Relaxed structures: F-43m InP(110) on P63/mmc AgCoO2(10-10)

3 cells of InP(110) on 2 of AgCoO2(10-10), with [001] along [1-210]; the film is strained by −1.9% and −3.1% in the plane and +2.2% along its normal. The learned potential PET-MAD placed the film on the substrate, for up to three pairs of terminations. DFT then relaxed up to 6 Å on each side of the interface, with the rest of the substrate held and the rest of the film rigid, and the same atoms of each slab alone.

The interface (36 Ag, 36 Co, 33 In, 72 O and 33 P atoms), relaxed in r2SCAN+rVV10:
210
Lattice="5.7059 0 0 0 12.2422 0 0 0 60.48" pbc="T T F"
Ag 1.428 3.066 7.935
Ag 4.281 3.066 7.935
O 1.424 0.986 8.02
O 4.277 0.986 8.02
O 1.43 5.143 8.021
O 4.283 5.143 8.021
Co 2.851 0.126 8.812
Co 5.704 0.126 8.812
Co 0.004 6.002 8.813
Co 2.857 6.002 8.813
Ag 1.428 9.185 9.526
Ag 4.281 9.185 9.526
O 1.431 7.076 9.56
O 4.284 7.076 9.56
O 1.425 11.293 9.559
O 4.277 11.293 9.559
Ag 0.001 3.063 10.402
Ag 2.854 3.063 10.402
O 2.852 0.925 10.464
O 5.705 0.925 10.464
O 0.003 5.202 10.461
O 2.856 5.202 10.461
Co 1.428 6.153 11.252
Co 4.281 6.153 11.252
Co 1.425 12.213 11.252
Co 4.278 12.213 11.252
Ag 0.002 9.183 12.036
Ag 2.854 9.183 12.036
O 0.003 7.086 12.073
O 2.856 7.086 12.073
O 0.001 11.277 12.072
O 2.853 11.277 12.072
O 1.427 0.945 12.885
O 4.28 0.945 12.885
Ag 1.427 3.061 12.874
Ag 4.28 3.061 12.874
O 1.428 5.177 12.884
O 4.281 5.177 12.884
Co 0 0 13.71
Co 2.853 0 13.71
Co 0 6.121 13.71
Co 2.853 6.121 13.71
O 1.427 7.08 14.534
O 4.279 7.08 14.534
Ag 1.427 9.182 14.534
Ag 4.279 9.182 14.534
O 1.427 11.283 14.534
O 4.279 11.283 14.534
O 0 0.959 15.357
O 2.853 0.959 15.357
Ag 0 3.061 15.357
Ag 2.853 3.061 15.357
O 0 5.162 15.357
O 2.853 5.162 15.357
Co 1.427 0 16.181
Co 4.279 0 16.181
Co 1.427 6.121 16.181
Co 4.279 6.121 16.181
O 0 7.08 17.004
O 2.853 7.08 17.004
Ag 0 9.182 17.004
Ag 2.853 9.182 17.004
O 0 11.283 17.004
O 2.853 11.283 17.004
O 1.427 0.959 17.828
O 4.279 0.959 17.828
Ag 1.427 3.061 17.828
Ag 4.279 3.061 17.828
O 1.427 5.162 17.828
O 4.279 5.162 17.828
Co 0 0 18.652
Co 2.853 0 18.652
Co 0 6.121 18.652
Co 2.853 6.121 18.652
O 1.427 7.08 19.475
O 4.279 7.08 19.475
Ag 1.427 9.182 19.475
Ag 4.279 9.182 19.475
O 1.427 11.283 19.475
O 4.279 11.283 19.475
O 0 0.959 20.299
O 2.853 0.959 20.299
Ag 0 3.061 20.299
Ag 2.853 3.061 20.299
O 0 5.162 20.299
O 2.853 5.162 20.299
Co 1.427 0 21.122
Co 4.279 0 21.122
Co 1.427 6.121 21.122
Co 4.279 6.121 21.122
O 0 7.08 21.946
O 2.853 7.08 21.946
Ag 0 9.182 21.946
Ag 2.853 9.182 21.946
O 0 11.283 21.946
O 2.853 11.283 21.946
O 1.427 0.959 22.769
O 4.279 0.959 22.769
Ag 1.427 3.061 22.769
Ag 4.279 3.061 22.769
O 1.427 5.162 22.769
O 4.279 5.162 22.769
Co 0 0 23.593
Co 2.853 0 23.593
Co 0 6.121 23.593
Co 2.853 6.121 23.593
O 1.425 7.068 24.423
O 4.279 7.071 24.416
Ag 1.427 9.182 24.414
Ag 4.28 9.182 24.397
O 1.425 11.295 24.423
O 4.279 11.292 24.416
O 2.851 0.973 25.225
O 5.7 0.968 25.228
O 2.85 5.149 25.226
O 5.7 5.153 25.228
Ag 2.853 3.061 25.261
Ag 5.704 3.061 25.271
Co 1.413 0.035 26.06
Co 4.282 0.026 26.051
Co 1.412 6.086 26.061
Co 4.282 6.096 26.052
O 2.84 7.025 26.839
Ag 2.888 9.182 26.841
Ag 5.684 9.182 26.839
O 2.84 11.338 26.839
O 5.704 7.041 26.885
O 5.704 11.324 26.885
O 1.404 0.996 27.73
O 4.284 0.981 27.706
O 1.404 5.126 27.73
O 4.283 5.141 27.707
Ag 1.429 3.061 27.806
Ag 4.277 3.061 27.802
Co 2.872 6.154 28.442
Co 2.873 12.211 28.442
Co 5.672 0.019 28.575
Co 5.672 6.103 28.575
Ag 1.463 9.183 29.139
O 1.489 7.087 29.239
O 4.199 7.071 29.234
O 1.49 11.279 29.239
O 4.2 11.294 29.233
Ag 4.253 9.182 29.327
P 5.634 1.096 30.712
P 5.634 5.029 30.713
In 1.373 3.062 31.137
In 1.275 7.051 31.398
P 5.693 9.183 31.38
In 1.274 11.316 31.397
In 4.414 1.058 33.011
In 4.414 5.066 33.011
P 2.892 3.062 33.139
P 2.938 7.074 33.258
P 2.938 11.292 33.257
In 4.281 9.183 33.38
P 0.007 1.061 35.241
P 0.007 5.064 35.241
In 1.53 3.062 35.312
In 1.499 7.082 35.34
In 1.499 11.285 35.34
P 0.099 9.184 35.386
In 4.379 1.021 37.438
P 2.909 3.062 37.438
In 4.379 5.102 37.438
P 2.909 7.143 37.438
In 4.379 9.183 37.438
P 2.909 11.224 37.438
P 0.056 1.022 39.565
In 1.526 3.062 39.565
P 0.056 5.103 39.565
In 1.526 7.142 39.565
P 0.056 9.184 39.565
In 1.526 11.223 39.565
In 4.379 1.021 41.691
P 2.909 3.062 41.691
In 4.379 5.102 41.691
P 2.909 7.143 41.691
In 4.379 9.183 41.691
P 2.909 11.224 41.691
P 0.056 1.022 43.818
In 1.526 3.062 43.818
P 0.056 5.103 43.818
In 1.526 7.142 43.818
P 0.056 9.184 43.818
In 1.526 11.223 43.818
In 4.379 1.021 45.944
P 2.909 3.062 45.944
In 4.379 5.102 45.944
P 2.909 7.143 45.944
In 4.379 9.183 45.944
P 2.909 11.224 45.944
In 1.503 3.065 48.034
In 1.503 7.145 48.034
In 1.503 11.226 48.034
P 0.025 1.024 48.093
P 0.025 5.105 48.093
P 0.025 9.185 48.093
P 2.902 3.064 50.161
P 2.902 7.145 50.161
P 2.902 11.226 50.161
In 4.373 1.024 50.275
In 4.373 5.104 50.275
In 4.373 9.185 50.275
In 1.107 3.068 51.895
In 1.107 7.149 51.895
In 1.107 11.229 51.895
P 5.557 1.026 52.563
P 5.557 5.107 52.563
P 5.557 9.188 52.563

The strained slab of F-43m InP(110) alone (33 In and 33 P atoms), relaxed in r2SCAN+rVV10:
66
Lattice="5.7059 0 0 0 12.2422 0 0 0 35.84" pbc="T T F"
P 5.501 1.023 7.034
P 5.501 5.104 7.034
P 5.501 9.184 7.034
In 1.057 3.063 7.707
In 1.057 7.144 7.707
In 1.057 11.225 7.707
In 4.334 1.021 9.319
In 4.334 5.102 9.319
In 4.334 9.183 9.319
P 2.855 3.062 9.45
P 2.855 7.142 9.45
P 2.855 11.223 9.45
P 5.678 1.021 11.511
P 5.677 5.102 11.511
P 5.678 9.183 11.511
In 1.452 3.062 11.572
In 1.452 7.143 11.572
In 1.452 11.223 11.572
In 4.328 1.02 13.667
P 2.858 3.061 13.667
In 4.328 5.1 13.667
P 2.858 7.142 13.667
In 4.328 9.181 13.667
P 2.858 11.223 13.667
P 0.005 1.021 15.793
In 1.475 3.06 15.793
P 0.005 5.101 15.793
In 1.475 7.141 15.793
P 0.005 9.182 15.793
In 1.475 11.222 15.793
In 4.328 1.02 17.92
P 2.858 3.061 17.92
In 4.328 5.1 17.92
P 2.858 7.142 17.92
In 4.328 9.181 17.92
P 2.858 11.223 17.92
P 0.005 1.021 20.046
In 1.475 3.06 20.046
P 0.005 5.101 20.046
In 1.475 7.141 20.046
P 0.005 9.182 20.046
In 1.475 11.222 20.046
In 4.328 1.02 22.173
P 2.858 3.061 22.173
In 4.328 5.1 22.173
P 2.858 7.142 22.173
In 4.328 9.181 22.173
P 2.858 11.223 22.173
P 5.679 1.022 24.322
In 1.452 3.063 24.263
P 5.679 5.103 24.322
In 1.452 7.144 24.263
P 5.679 9.184 24.322
In 1.452 11.225 24.263
P 2.851 3.063 26.39
P 2.851 7.143 26.39
P 2.851 11.224 26.39
In 4.322 1.022 26.504
In 4.322 5.103 26.504
In 4.322 9.183 26.504
In 1.056 3.066 28.124
In 1.056 7.147 28.124
In 1.056 11.228 28.124
P 5.506 1.025 28.792
P 5.506 5.106 28.792
P 5.506 9.186 28.792
